Computed properties of ScPtCu2 (P4/mmm)

ScPtCu2 was built from ScPtPd2 (P4/mmm; itself a constructed crystal) by replacing Pd by Cu.

We optimised the atoms and lattice with plane-wave r2SCAN in our DFT code, keeping the symmetry. For comparison we relaxed it with the hybrid HSE06 (our DFT code), PBEsol (our DFT code) and the machine-learned potential SevenNet-0.

Computing times, on virtual CPUs of a shared AMD EPYC server
Method | k-points | One run
r2SCAN (our DFT code) | 10×10×10 | 42 s on 1 CPU
r2SCAN (VASP) | 10×10×10 | not given
PBEsol (our DFT code) | 10×10×10 | 30 s on 1 CPU
r2SCAN+SOC (VASP) | 10×10×10 | not given
r2SCAN (our DFT code, second run) | 10×10×10 | 28 s on 1 CPU
r2SCAN-L (VASP) | 10×10×10 | not given
MN12-SX (VASP) | 8×8×8 | not given
HSE06 (our DFT code) | 8×8×8 | 62 s on 4 CPUs
SevenNet-0 | n/a | under 1 s on 1 CPU
One run is the wall time to compute the 4-atom cell from scratch, at fixed geometry with those k-points, plus any analysis of its bands, orbitals and charges, which differs between methods. MN12-SX (VASP) takes its exact exchange from every second k-point along each axis.

The Fermi velocity is from interpolated bands, which at times puts it 10 to 20% too low. HSE06 tends to make a metal's bands too wide and its moments too large, so a GGA is often nearer to measurement. The density of states is a broadened average over interpolated bands, and can be 20% or more from the value at the Fermi level itself.

The crystal is tetragonal (P4/mmm). Its primitive cell in extended XYZ format, in Å:
4
Lattice="3.8337 0 0 0 3.8337 0 0 0 3.9819" pbc="T T T"
Sc 0 0 0
Cu 0 1.917 1.991
Cu 1.917 0 1.991
Pt 1.917 1.917 0

Property | Method and value
Formation energy (eV/atom) | r2SCAN gives −0.522, HSE06 gives −0.546, PBEsol gives −0.486, SevenNet-0 gives −0.547
Volume per atom (Å³) | r2SCAN gives 14.63, HSE06 gives 15.00, PBEsol gives 14.33, SevenNet-0 gives 14.88
Bulk modulus (GPa) | r2SCAN gives 146, HSE06 gives 129, PBEsol gives 152, SevenNet-0 gives 110
Density of states at E_F (states/eV per atom) | r2SCAN gives 0.58, HSE06 gives 0.46, PBEsol gives 0.63
Shear modulus (GPa) | r2SCAN gives 39, PBEsol gives 41, SevenNet-0 gives 32
Debye temperature from elasticity (K) | r2SCAN gives 267, PBEsol gives 271, SevenNet-0 gives 242
Highest phonon at Γ (cm⁻¹) | HSE06 gives 231, PBEsol gives 253, SevenNet-0 gives 203
Mean Fermi velocity (10⁵ m/s) | r2SCAN gives 4.7, HSE06 gives 6.1, PBEsol gives 4.2

It has no band gap in r2SCAN. It has none in MN12-SX or HSE06 either.

At 0 K, PBEsol finds no imaginary vibration at the zone centre.